Relaxed structures: Cmcm ZrSi(010) on Fddd TiSi2(111)

8 cells of ZrSi(010) on 5 of TiSi2(111), with [100] along [2-1-1]; the film is strained by +1.6% and −2.0% in the plane and +0.1% along its normal. The learned potential PET-MAD placed the film on the substrate, for up to three pairs of terminations. DFT then relaxed up to 6 Å on each side of the interface, with the rest of the substrate held and the rest of the film rigid, and the same atoms of each slab alone.

The interface (128 Si, 40 Ti and 48 Zr atoms), relaxed in r2SCAN+rVV10:
216
Lattice="5.956 4.729 0 -11.8704 9.4581 0 0 0 43.2" pbc="T T F"
Si -1.162 3.969 7.34
Si 3.594 3.969 7.34
Si -9.476 8.698 7.34
Si -4.719 8.698 7.34
Si 0.037 8.698 7.34
Si 0.135 2.034 7.918
Si -8.179 6.763 7.918
Si -3.422 6.763 7.918
Si 1.334 6.763 7.918
Si -6.979 11.492 7.918
Ti -3.495 4.309 8.263
Ti 1.262 4.31 8.263
Ti -7.052 9.039 8.263
Ti -2.296 9.039 8.263
Ti -5.852 13.768 8.263
Ti -5.877 6.267 9.063
Ti -1.121 6.267 9.063
Ti 3.636 6.267 9.063
Ti -9.434 10.996 9.063
Ti -4.678 10.996 9.063
Si -1.075 3.755 9.675
Si 3.681 3.755 9.675
Si -9.389 8.484 9.675
Si -4.632 8.484 9.675
Si 0.124 8.484 9.675
Si 0.089 0.939 10.405
Si -3.468 5.668 10.405
Si 1.288 5.668 10.405
Si -7.025 10.397 10.405
Si -2.269 10.397 10.405
Si -3.538 3.168 10.677
Si 1.218 3.168 10.677
Si -7.095 7.897 10.677
Si -2.339 7.897 10.677
Si -5.896 12.626 10.677
Si -5.939 5.143 11.651
Si -1.183 5.144 11.651
Si 3.573 5.144 11.651
Si -9.496 9.873 11.651
Si -4.74 9.873 11.651
Ti -1.125 2.582 11.961
Ti -4.682 7.311 11.961
Ti 0.074 7.311 11.961
Ti -8.239 12.04 11.961
Ti -3.483 12.04 11.961
Ti -3.515 4.511 12.868
Ti 1.241 4.511 12.868
Ti -7.072 9.24 12.868
Ti -2.316 9.24 12.868
Ti -5.873 13.969 12.868
Si 1.262 1.989 13.192
Si -7.052 6.718 13.192
Si -2.295 6.718 13.192
Si 2.461 6.718 13.192
Si -5.852 11.447 13.192
Si -1.116 3.903 14.121
Si 3.64 3.903 14.121
Si -9.43 8.632 14.121
Si -4.673 8.632 14.121
Si 0.083 8.632 14.121
Si -1.179 1.402 14.402
Si -4.736 6.131 14.402
Si 0.021 6.131 14.402
Si -8.293 10.86 14.402
Si -3.536 10.86 14.402
Si -3.557 3.315 15.331
Si 1.2 3.315 15.331
Si -7.114 8.044 15.331
Si -2.357 8.044 15.331
Si -5.914 12.773 15.331
Ti -2.337 5.522 15.655
Ti 2.42 5.522 15.655
Ti -10.65 10.251 15.655
Ti -5.894 10.251 15.655
Ti -1.137 10.251 15.655
Ti -1.169 2.719 16.621
Ti -4.709 7.438 16.569
Ti 0.049 7.424 16.585
Ti -8.286 12.19 16.616
Ti -3.535 12.194 16.591
Si -3.501 9.672 16.821
Si -4.687 4.892 16.863
Si 0.059 4.893 16.873
Si 4.843 4.917 16.939
Si -8.256 9.671 16.891
Si -2.293 6.836 17.804
Si -7.066 6.878 17.784
Si -5.876 11.597 17.829
Si 1.24 2.124 17.881
Si 2.481 6.871 17.863
Si -5.99 9.094 18.027
Si -1.227 9.11 17.995
Si -2.375 4.389 18.191
Si 2.391 4.352 18.205
Si -10.695 9.073 18.163
Si -4.748 6.206 18.91
Si 0.223 6.213 18.902
Si -3.579 10.948 18.939
Si -1.157 1.568 19.027
Si -8.254 10.982 19.029
Ti -3.615 8.437 19.146
Ti -8.309 8.418 19.343
Ti 0.04 3.755 19.506
Ti 1.22 8.473 19.457
Ti -7.077 13.188 19.468
Si -1.126 7.813 20.212
Ti -1.365 10.383 20.2
Ti -5.762 10.239 20.284
Si -5.939 7.799 20.351
Ti 2.363 5.607 20.483
Ti -2.613 5.758 20.465
Ti -10.556 10.227 20.462
Si -4.66 12.454 20.591
Si 2.391 3.031 20.712
Si -2.385 3.146 20.704
Si 4.838 5.478 21.315
Si -5.139 5.705 21.281
Si -0.187 5.664 21.296
Si -8.019 9.94 21.283
Si -2.856 8.711 21.458
Si 3.429 4.026 22.637
Si 1.227 7.021 22.587
Si -9.253 8.264 22.552
Si 0.391 1.767 22.742
Si -1.764 4.469 22.698
Si -1.028 9.813 22.79
Si -6.304 10.553 22.808
Si -4.074 7.408 22.887
Zr -6.677 7.836 23.179
Zr -5.848 13.233 23.267
Zr -2.234 1.913 23.432
Zr 0.87 4.349 23.404
Zr -1.423 7.135 23.382
Zr -3.682 10.278 23.395
Zr -4.317 4.818 23.529
Zr -8.957 10.898 23.469
Zr -9.248 8.164 25.426
Zr 0.392 1.645 25.492
Zr 3.384 4.026 25.47
Zr -1.81 4.591 25.491
Zr 1.155 6.932 25.471
Zr -4.038 7.54 25.538
Zr -1.063 9.906 25.482
Zr -6.285 10.524 25.474
Si 0.783 4.303 26.144
Si -1.436 7.254 26.139
Si -6.653 7.853 26.073
Si -3.667 10.223 26.13
Si -5.885 13.177 26.1
Si -2.198 1.938 26.163
Si -4.431 4.88 26.193
Si -8.868 10.81 26.169
Si 1.892 2.825 27.703
Si -3.31 3.416 27.703
Si 4.87 5.19 27.703
Si -0.332 5.781 27.703
Si -5.533 6.372 27.703
Si -2.555 8.736 27.703
Si -7.756 9.328 27.703
Si -4.778 11.692 27.703
Zr -0.708 3.121 28.372
Zr 2.27 5.486 28.372
Zr -2.931 6.077 28.372
Zr -8.132 6.668 28.372
Zr 0.047 8.441 28.372
Zr -5.154 9.033 28.372
Zr -10.355 9.624 28.372
Zr -7.377 11.988 28.372
Zr 1.892 2.826 30.451
Zr -3.309 3.417 30.451
Zr 4.87 5.19 30.451
Zr -0.331 5.781 30.451
Zr -5.533 6.372 30.451
Zr -2.555 8.737 30.451
Zr -7.756 9.328 30.451
Zr -4.778 11.693 30.451
Si -0.709 3.12 31.121
Si 2.269 5.485 31.121
Si -2.932 6.076 31.121
Si -8.133 6.667 31.121
Si 0.046 8.44 31.121
Si -5.155 9.031 31.121
Si -10.356 9.623 31.121
Si -7.378 11.987 31.121
Si 0.403 1.643 32.687
Si 3.381 4.008 32.687
Si -1.82 4.599 32.687
Si 1.158 6.963 32.687
Si -4.043 7.554 32.687
Si -9.244 8.146 32.687
Si -1.065 9.919 32.687
Si -6.266 10.51 32.687
Zr -2.196 1.937 33.286
Zr 0.782 4.302 33.286
Zr -4.419 4.893 33.286
Zr -1.441 7.257 33.286
Zr -6.642 7.848 33.286
Zr -3.664 10.213 33.286
Zr -8.865 10.804 33.286
Zr -5.887 13.169 33.286
Zr 0.404 1.638 35.47
Zr 3.382 4.002 35.47
Zr -1.819 4.594 35.47
Zr 1.159 6.958 35.47
Zr -4.043 7.549 35.47
Zr -9.244 8.14 35.47
Zr -1.065 9.914 35.47
Zr -6.266 10.505 35.47
Si -2.197 1.933 35.986
Si 0.781 4.298 35.986
Si -4.42 4.889 35.986
Si -1.442 7.254 35.986
Si -6.643 7.845 35.986
Si -3.665 10.209 35.986
Si -8.867 10.8 35.986
Si -5.889 13.165 35.986

The strained slab of Cmcm ZrSi(010) alone (48 Si and 48 Zr atoms), relaxed in r2SCAN+rVV10:
96
Lattice="5.956 4.729 0 -11.8704 9.4581 0 0 0 26.88" pbc="T T F"
Si 0.4 1.695 6.805
Si 3.378 4.06 6.805
Si -1.823 4.651 6.805
Si 1.155 7.016 6.805
Si -4.046 7.607 6.805
Si -9.247 8.198 6.805
Si -1.068 9.971 6.805
Si -6.269 10.562 6.805
Zr -2.2 1.991 7.345
Zr 0.778 4.356 7.345
Zr -4.423 4.947 7.345
Zr -1.445 7.311 7.345
Zr -6.646 7.902 7.345
Zr -3.668 10.267 7.345
Zr -8.869 10.858 7.345
Zr -5.891 13.223 7.345
Zr 0.401 1.696 9.538
Zr 3.379 4.061 9.538
Zr -1.823 4.652 9.538
Zr 1.156 7.016 9.538
Zr -4.045 7.607 9.538
Zr -9.247 8.199 9.538
Zr -1.068 9.972 9.538
Zr -6.269 10.563 9.538
Si -2.2 1.992 10.135
Si 0.778 4.356 10.135
Si -4.423 4.947 10.135
Si -1.445 7.312 10.135
Si -6.646 7.903 10.135
Si -3.668 10.268 10.135
Si -8.869 10.859 10.135
Si -5.891 13.223 10.135
Si 1.889 2.878 11.731
Si -3.312 3.469 11.731
Si 4.867 5.243 11.731
Si -0.334 5.834 11.731
Si -5.535 6.425 11.731
Si -2.557 8.789 11.731
Si -7.758 9.38 11.731
Si -4.78 11.745 11.731
Zr -0.71 3.174 12.401
Zr 2.268 5.539 12.401
Zr -2.933 6.13 12.401
Zr -8.135 6.721 12.401
Zr 0.045 8.494 12.401
Zr -5.157 9.085 12.401
Zr -10.358 9.677 12.401
Zr -7.38 12.041 12.401
Zr 1.889 2.878 14.48
Zr -3.312 3.47 14.48
Zr 4.867 5.243 14.48
Zr -0.334 5.834 14.48
Zr -5.535 6.425 14.48
Zr -2.557 8.79 14.48
Zr -7.758 9.381 14.48
Zr -4.78 11.745 14.48
Si -0.711 3.173 15.149
Si 2.267 5.538 15.149
Si -2.934 6.129 15.149
Si -8.135 6.72 15.149
Si 0.044 8.493 15.149
Si -5.157 9.084 15.149
Si -10.359 9.675 15.149
Si -7.381 12.04 15.149
Si 0.4 1.696 16.716
Si 3.378 4.061 16.716
Si -1.823 4.652 16.716
Si 1.155 7.016 16.716
Si -4.046 7.607 16.716
Si -9.247 8.198 16.716
Si -1.068 9.972 16.716
Si -6.269 10.563 16.716
Zr -2.198 1.99 17.315
Zr 0.78 4.354 17.315
Zr -4.421 4.946 17.315
Zr -1.443 7.31 17.315
Zr -6.644 7.901 17.315
Zr -3.666 10.266 17.315
Zr -8.867 10.857 17.315
Zr -5.889 13.221 17.315
Zr 0.401 1.691 19.499
Zr 3.379 4.055 19.499
Zr -1.822 4.647 19.499
Zr 1.156 7.011 19.499
Zr -4.045 7.602 19.499
Zr -9.246 8.193 19.499
Zr -1.067 9.967 19.499
Zr -6.268 10.558 19.499
Si -2.2 1.986 20.015
Si 0.778 4.351 20.015
Si -4.423 4.942 20.015
Si -1.445 7.307 20.015
Si -6.646 7.898 20.015
Si -3.668 10.262 20.015
Si -8.869 10.853 20.015
Si -5.891 13.218 20.015
